Relaxed structures from a DFT study of the aqueous cleavage of the Ge-Ge bond of Ge(OH)3-GeH3 (a cluster model of germanium) by OH⁻; 3 further explicit waters

They can include metastable forms and fragments. Learned potentials proposed many of the starting structures.

The reactants' complex (2 Ge, 13 H and 7 O atoms, charge -1, singlet), relaxed in B3LYP-D4 in a continuum of water:
22
pbc="F F F"
O -1.941 0.384 1.143
Ge -1.28 0.837 -0.495
O -2.517 2.069 -1.04
O 0.291 1.573 -0.328
Ge -1.457 -1.015 -2.075
O 0.203 -0.705 2.592
O 1.263 1.798 2.081
O 2.172 -0.093 -0.994
O 1.303 -2.19 0.501
H -1.241 -0.052 1.686
H -2.423 2.899 -0.544
H 2.093 -0.261 -1.944
H -2.869 -1.063 -2.689
H -1.189 -2.346 -1.346
H -0.421 -0.845 -3.202
H 0.603 -1.268 1.888
H 2.225 1.826 1.973
H 0.889 1.745 1.136
H 1.436 0.578 -0.778
H 0.673 0.16 2.506
H 1.633 -1.46 -0.088
H 0.554 -2.571 0.017

The products' complex (2 Ge, 13 H and 7 O atoms, charge -1, singlet), relaxed in B3LYP-D4 in a continuum of water:
22
pbc="F F F"
O -0.292 0.55 -1.359
Ge 1.381 0.159 -1.281
O 2.337 1.285 -0.241
O 1.796 -1.499 -0.761
Ge -0.373 0.456 2.565
O 2.268 0.254 -2.848
O -2.146 -1.076 -0.547
O -0.37 -3.077 -0.154
O -1.05 2.916 -0.444
H -1.423 -0.43 -0.851
H 1.844 1.517 0.563
H 1.003 -2.056 -0.555
H 0.379 1.731 2.138
H -0.306 0.325 4.098
H 0.28 -0.769 1.91
H 2.152 1.118 -3.273
H -1.843 0.565 2.126
H -2.437 -0.737 0.313
H -1.095 -2.408 -0.283
H -0.517 -3.745 -0.841
H -0.853 2.896 0.504
H -0.738 2.022 -0.78

An intermediate (2 Ge, 13 H and 7 O atoms, charge -1, singlet), relaxed in B3LYP-D4 in a continuum of water:
22
pbc="F F F"
O -1.337 -2.472 1.149
Ge -0.086 -1.188 0.446
O 0.975 -2.561 -0.157
O 0.207 -0.666 2.191
Ge -1.695 -0.077 -1.021
O 0.585 2.681 -0.002
O 1.899 -0.005 -2.689
O -0.514 2.008 2.512
O 1.331 0.112 -0.05
H -1.706 -3.011 0.434
H 1.733 -2.185 -0.632
H -0.34 -1.219 2.772
H -1.034 0.851 -2.06
H -2.669 0.764 -0.169
H -2.524 -1.141 -1.772
H -0.087 2.773 -0.694
H 1.706 0.033 -1.714
H 1.037 0.139 -3.105
H -0.199 2.367 1.654
H -0.276 1.054 2.454
H 0.874 1.725 -0.057
H 2.119 0.016 0.509

An intermediate (2 Ge, 13 H and 7 O atoms, charge -1, singlet), relaxed in B3LYP-D4 in a continuum of water:
22
pbc="F F F"
O -0.96 -0.718 -0.626
Ge -1.365 1.021 -0.631
O 0.074 2.039 -0.496
O -2.103 1.565 -2.155
Ge 1.765 -1.189 -2.448
O 0.276 -1.133 1.8
O 2.097 0.687 0.73
O -1.579 0.455 3.05
O -2.557 1.293 0.649
H -0.195 -0.915 -1.257
H 0.822 1.57 -0.034
H -2.956 1.134 -2.325
H 2.526 -2.523 -2.897
H 2.185 -0.35 -3.742
H 2.995 -0.654 -1.558
H 0.482 -2.05 2.037
H -0.19 -1.169 0.929
H 2.478 0.213 -0.035
H -0.907 -0.193 2.727
H -2.223 -0.075 3.545
H 1.569 0 1.197
H -2.233 0.99 1.539
